Relaxed surfaces of Mo18Tc4Nb3S47 (P3)

Miller indices refer to the conventional cell with roughly a = 11.0 Å, c = 12.3 Å. A slab's termination, or an adsorbate's site, needn't be the most stable one. Unless it was free, the lattice is the bulk crystal's, which may come from another functional.

A (0001) slab (18 Mo, 3 Nb, 47 S and 4 Tc atoms, net moment 3 μB), relaxed in r2SCAN+rVV10 with the first 24 atoms held:
72
Lattice="11.01 0 0 -5.505 9.535 0 0 0 24.0374" pbc="T T F"
S 1.805 0.037 10.538
S 7.301 0.023 10.529
S 10.075 1.545 10.538
S 4.596 1.58 10.503
S 1.874 3.2 10.529
S 7.344 3.19 10.503
S -0.96 4.805 10.518
S 4.575 4.765 10.503
S 1.824 6.301 10.518
S 7.34 6.312 10.529
S -0.864 7.964 10.518
S 4.634 7.953 10.538
Tc 0 0 13.039
S 5.498 0 13.534
S 2.704 1.575 13.536
S 8.294 1.554 13.536
S 0.013 3.126 13.533
S 5.505 3.178 13.527
S -2.749 4.761 13.534
S 2.756 4.773 13.534
S 0 6.357 13.527
S 5.517 6.406 13.536
S -2.804 7.96 13.533
S 2.791 7.984 13.533
S 1.833 0.041 7.388
S 7.304 0.026 7.397
S 4.594 1.58 7.425
S 10.058 1.566 7.388
S 1.875 3.196 7.397
S 7.345 3.188 7.425
S -0.962 4.803 7.403
S 4.576 4.766 7.425
S 1.827 6.3 7.403
S 7.336 6.313 7.397
S 4.624 7.927 7.388
S -0.864 7.967 7.403
Mo 0 0 8.94
Tc 5.511 0.019 8.96
Mo 2.76 1.612 8.967
Mo 8.234 1.585 8.967
Nb 0.002 3.184 8.963
Mo 5.505 3.178 8.963
Tc 2.766 4.752 8.96
Tc 8.238 4.763 8.96
Mo 5.521 6.339 8.967
Mo 0 6.357 8.96
Nb -2.749 7.941 8.963
Nb 2.747 7.945 8.963
Mo 1.813 0 15.105
Mo 7.338 0 15.088
Mo -0.907 1.57 15.105
Mo 4.577 1.588 15.079
Mo 1.836 3.18 15.088
Mo 7.346 3.17 15.079
Mo -0.913 4.757 15.077
Mo 4.592 4.777 15.079
Mo -3.669 6.354 15.088
Mo 1.842 6.366 15.077
Mo -0.929 7.947 15.077
Mo 4.599 7.965 15.105
S 0 0 16.646
S 5.49 -0.001 16.63
S 2.75 1.596 16.647
S 8.252 1.584 16.647
S 0.007 3.18 16.646
S 5.505 3.178 16.626
S -2.745 4.755 16.63
S 2.759 4.78 16.63
S 0 6.357 16.624
S 5.512 6.355 16.647
S -2.755 7.939 16.646
S 2.748 7.951 16.646

A (0001) slab (18 Mo, 3 Nb, 47 S and 4 Tc atoms, net moment 3 μB), relaxed in r2SCAN+rVV10 with the first 24 atoms held:
72
Lattice="11.01 0 0 -5.505 9.535 0 0 0 24.6115" pbc="T T F"
S 0 0 10.994
S 5.49 0 10.98
S 2.751 1.597 10.998
S 8.252 1.584 10.998
S 0.008 3.18 10.999
S 5.505 3.178 10.979
S -2.745 4.755 10.98
S 2.76 4.781 10.98
S 0 6.357 10.976
S 5.513 6.354 10.998
S -2.755 7.938 10.999
S 2.747 7.952 10.999
S 1.832 0.04 14.073
S 7.304 0.025 14.081
S 4.594 1.58 14.106
S 10.059 1.567 14.073
S 1.875 3.197 14.081
S 7.345 3.189 14.106
S -0.962 4.802 14.086
S 4.576 4.766 14.106
S 1.827 6.301 14.086
S 7.336 6.313 14.081
S 4.624 7.928 14.073
S -0.865 7.966 14.086
Tc 0 0 7.528
S 5.503 0 7.877
S 8.306 1.55 7.876
S 2.694 1.567 7.876
S 0.01 3.116 7.875
S 5.505 3.178 7.87
S -2.751 4.765 7.877
S 2.754 4.769 7.877
S 0 6.357 7.869
S 5.515 6.419 7.876
S -2.812 7.968 7.875
S 2.801 7.986 7.875
Mo 7.342 0 9.434
Mo 4.577 1.589 9.422
Mo 1.834 3.176 9.434
Mo 7.346 3.169 9.422
Mo -0.912 4.757 9.422
Mo 4.593 4.777 9.422
Mo -3.671 6.359 9.434
Mo 1.841 6.366 9.422
Mo -0.929 7.946 9.422
Mo 1.827 0 9.472
Mo -0.913 1.582 9.472
Mo 4.592 7.953 9.472
Mo 0 0 15.641
Tc 5.513 0.019 15.646
Mo 2.763 1.609 15.646
Mo 8.235 1.588 15.646
Nb -0.001 3.183 15.647
Mo 5.505 3.178 15.645
Tc 2.765 4.751 15.646
Tc 8.237 4.765 15.646
Mo 5.517 6.338 15.646
Mo 0 6.357 15.643
Nb -2.748 7.945 15.647
Nb 2.749 7.942 15.647
S 1.823 0.041 17.216
S 7.304 0.024 17.212
S 4.597 1.578 17.185
S 10.063 1.558 17.216
S 1.874 3.197 17.212
S 7.345 3.192 17.185
S -0.963 4.805 17.202
S 4.574 4.765 17.185
S 1.825 6.298 17.202
S 7.337 6.314 17.212
S 4.629 7.936 17.216
S -0.862 7.966 17.202
